Relaxed crystal structures

Fe5Ir4 (R-3m), relaxed in r2SCAN:
{"group": "R-3m", "cell": {"a": 2.688, "c": 56.934}, "sites": [["Fe", "3a", 0, 0, 0], ["Fe", "6c", 0, 0, 0.0742], ["Fe", "6c", 0, 0, 0.1483], ["Ir", "6c", 0, 0, 0.222], ["Ir", "6c", 0, 0, 0.2964]]}
